Relaxed structures: Sr2RuCo3Ge4

In Sr2RuCo3Ge4, one Co atom in 9 (site 2 of 3) was replaced by Fe, Ir or Au. All runs used one cell of 30 atoms, in which the atoms and the lattice relaxed.

Sr2RuCo3Ge4 (started in C222), relaxed in HSE06:
{"group": "P-4m2", "cell": {"a": 4.103, "c": 10.555}, "sites": [["Co", "1a", 0, 0, 0], ["Co", "1b", 0.5, 0.5, 0], ["Co", "1c", 0.5, 0.5, 0.5], ["Ge", "2g", 0, 0.5, 0.6086], ["Ge", "2g", 0, 0.5, 0.8954], ["Ru", "1d", 0, 0, 0.5], ["Sr", "2g", 0, 0.5, 0.2485]]}

Fe substituting for Co (site 2 of 3) in Sr2RuCo3Ge4 (C222), 1 in 9, relaxed in r2SCAN:
{"group": "C222", "cell": {"a": 5.769, "b": 17.313, "c": 10.774}, "sites": [["Co", "2a", 0, 0, 0], ["Co", "2c", 0, 0.5, 0.5], ["Co", "4g", 0, 0.1666, 0], ["Co", "4g", 0, 0.3327, 0], ["Co", "4h", 0, 0.1667, 0.5], ["Fe", "2b", 0, 0.5, 0], ["Ge", "4k", 0.25, 0.25, 0.6119], ["Ge", "4k", 0.25, 0.25, 0.8949], ["Ge", "8l", 0.2484, 0.4172, 0.1048], ["Ge", "8l", 0.25, 0.4166, 0.388], ["Ru", "2d", 0, 0, 0.5], ["Ru", "4h", 0, 0.3333, 0.5], ["Sr", "4k", 0.25, 0.25, 0.2462], ["Sr", "8l", 0.2493, 0.0834, 0.7534]]}

Fe substituting for Co (site 2 of 3) in Sr2RuCo3Ge4 (C222), 1 in 9, relaxed in PBEsol (doubtful: it relaxed to a cell whose proportions differ from the given one's by over 8%):
{"group": "C222", "cell": {"a": 5.737, "b": 17.214, "c": 10.565}, "sites": [["Co", "2a", 0, 0, 0], ["Co", "2c", 0, 0.5, 0.5], ["Co", "4g", 0, 0.1666, 0], ["Co", "4g", 0, 0.3329, 0], ["Co", "4h", 0, 0.1667, 0.5], ["Fe", "2b", 0, 0.5, 0], ["Ge", "4k", 0.25, 0.25, 0.6158], ["Ge", "4k", 0.25, 0.25, 0.8918], ["Ge", "8l", 0.2488, 0.4171, 0.1082], ["Ge", "8l", 0.25, 0.4166, 0.3842], ["Ru", "2d", 0, 0, 0.5], ["Ru", "4h", 0, 0.3333, 0.5], ["Sr", "4k", 0.25, 0.25, 0.2464], ["Sr", "8l", 0.2494, 0.0834, 0.7532]]}

Fe substituting for Co (site 2 of 3) in Sr2RuCo3Ge4 (C222), 1 in 9, relaxed in HSE06:
{"group": "C222", "cell": {"a": 5.818, "b": 17.455, "c": 10.523}, "sites": [["Co", "2a", 0, 0, 0], ["Co", "2c", 0, 0.5, 0.5], ["Co", "4g", 0, 0.1666, 0], ["Co", "4g", 0, 0.3322, 0], ["Co", "4h", 0, 0.1667, 0.5], ["Fe", "2b", 0, 0.5, 0], ["Ge", "4k", 0.25, 0.25, 0.6086], ["Ge", "4k", 0.25, 0.25, 0.8969], ["Ge", "8l", 0.247, 0.4175, 0.1019], ["Ge", "8l", 0.2499, 0.4166, 0.3917], ["Ru", "2d", 0, 0, 0.5], ["Ru", "4h", 0, 0.3332, 0.5], ["Sr", "4k", 0.25, 0.25, 0.2469], ["Sr", "8l", 0.2492, 0.0833, 0.753]]}

Ir substituting for Co (site 2 of 3) in Sr2RuCo3Ge4 (C222), 1 in 9, relaxed in r2SCAN:
{"group": "C222", "cell": {"a": 5.783, "b": 17.355, "c": 10.803}, "sites": [["Co", "2a", 0, 0, 0], ["Co", "2c", 0, 0.5, 0.5], ["Co", "4g", 0, 0.169, 0], ["Co", "4g", 0, 0.3327, 0], ["Co", "4h", 0, 0.1668, 0.5], ["Ge", "4k", 0.25, 0.25, 0.6115], ["Ge", "4k", 0.25, 0.25, 0.8925], ["Ge", "8l", 0.241, 0.0865, 0.1092], ["Ge", "8l", 0.2497, 0.0835, 0.3894], ["Ir", "2b", 0, 0.5, 0], ["Ru", "2d", 0, 0, 0.5], ["Ru", "4h", 0, 0.3331, 0.5], ["Sr", "4k", 0.25, 0.25, 0.2492], ["Sr", "8l", 0.2487, 0.4166, 0.7512]]}

Ir substituting for Co (site 2 of 3) in Sr2RuCo3Ge4 (C222), 1 in 9, relaxed in PBEsol (doubtful: it relaxed to a cell whose proportions differ from the given one's by over 8%):
{"group": "C222", "cell": {"a": 5.753, "b": 17.26, "c": 10.599}, "sites": [["Co", "2a", 0, 0, 0], ["Co", "2c", 0, 0.5, 0.5], ["Co", "4g", 0, 0.1691, 0], ["Co", "4g", 0, 0.333, 0], ["Co", "4h", 0, 0.1669, 0.5], ["Ge", "4k", 0.25, 0.25, 0.6152], ["Ge", "4k", 0.25, 0.25, 0.8898], ["Ge", "8l", 0.2403, 0.0866, 0.1123], ["Ge", "8l", 0.2496, 0.0835, 0.3857], ["Ir", "2b", 0, 0.5, 0], ["Ru", "2d", 0, 0, 0.5], ["Ru", "4h", 0, 0.3331, 0.5], ["Sr", "4k", 0.25, 0.25, 0.2493], ["Sr", "8l", 0.2484, 0.4166, 0.7512]]}

Ir substituting for Co (site 2 of 3) in Sr2RuCo3Ge4 (C222), 1 in 9, relaxed in HSE06:
{"group": "C222", "cell": {"a": 5.823, "b": 17.471, "c": 10.577}, "sites": [["Co", "2a", 0, 0, 0], ["Co", "2c", 0, 0.5, 0.5], ["Co", "4g", 0, 0.1686, 0], ["Co", "4g", 0, 0.3329, 0], ["Co", "4h", 0, 0.1668, 0.5], ["Ge", "4k", 0.25, 0.25, 0.6082], ["Ge", "4k", 0.25, 0.25, 0.8945], ["Ge", "8l", 0.2416, 0.0863, 0.1083], ["Ge", "8l", 0.2498, 0.0834, 0.3925], ["Ir", "2b", 0, 0.5, 0], ["Ru", "2d", 0, 0, 0.5], ["Ru", "4h", 0, 0.3332, 0.5], ["Sr", "4k", 0.25, 0.25, 0.2498], ["Sr", "8l", 0.2493, 0.4164, 0.75]]}

Au substituting for Co (site 2 of 3) in Sr2RuCo3Ge4 (C222), 1 in 9, spin-polarized, relaxed in r2SCAN:
{"group": "C222", "cell": {"a": 5.878, "b": 17.641, "c": 10.611}, "sites": [["Au", "2b", 0, 0.5, 0], ["Co", "2a", 0, 0, 0], ["Co", "2c", 0, 0.5, 0.5], ["Co", "4g", 0, 0.1703, 0], ["Co", "4g", 0, 0.3337, 0], ["Co", "4h", 0, 0.1669, 0.5], ["Ge", "4k", 0.25, 0.25, 0.6101], ["Ge", "4k", 0.25, 0.25, 0.896], ["Ge", "8l", 0.2295, 0.0899, 0.1112], ["Ge", "8l", 0.2489, 0.0835, 0.3903], ["Ru", "2d", 0, 0, 0.5], ["Ru", "4h", 0, 0.3333, 0.5], ["Sr", "4k", 0.25, 0.25, 0.2502], ["Sr", "8l", 0.246, 0.4163, 0.7511]]}

Au substituting for Co (site 2 of 3) in Sr2RuCo3Ge4 (C222), 1 in 9, spin-polarized, relaxed in PBEsol (doubtful: it relaxed to a cell whose proportions differ from the given one's by over 8%):
{"group": "C222", "cell": {"a": 5.802, "b": 17.421, "c": 10.517}, "sites": [["Au", "2b", 0, 0.5, 0], ["Co", "2a", 0, 0, 0], ["Co", "2c", 0, 0.5, 0.5], ["Co", "4g", 0, 0.1711, 0], ["Co", "4g", 0, 0.3337, 0], ["Co", "4h", 0, 0.167, 0.5], ["Ge", "4k", 0.25, 0.25, 0.6144], ["Ge", "4k", 0.25, 0.25, 0.8901], ["Ge", "8l", 0.2287, 0.0899, 0.115], ["Ge", "8l", 0.2487, 0.0836, 0.3866], ["Ru", "2d", 0, 0, 0.5], ["Ru", "4h", 0, 0.3331, 0.5], ["Sr", "4k", 0.25, 0.25, 0.2513], ["Sr", "8l", 0.2456, 0.4164, 0.75]]}
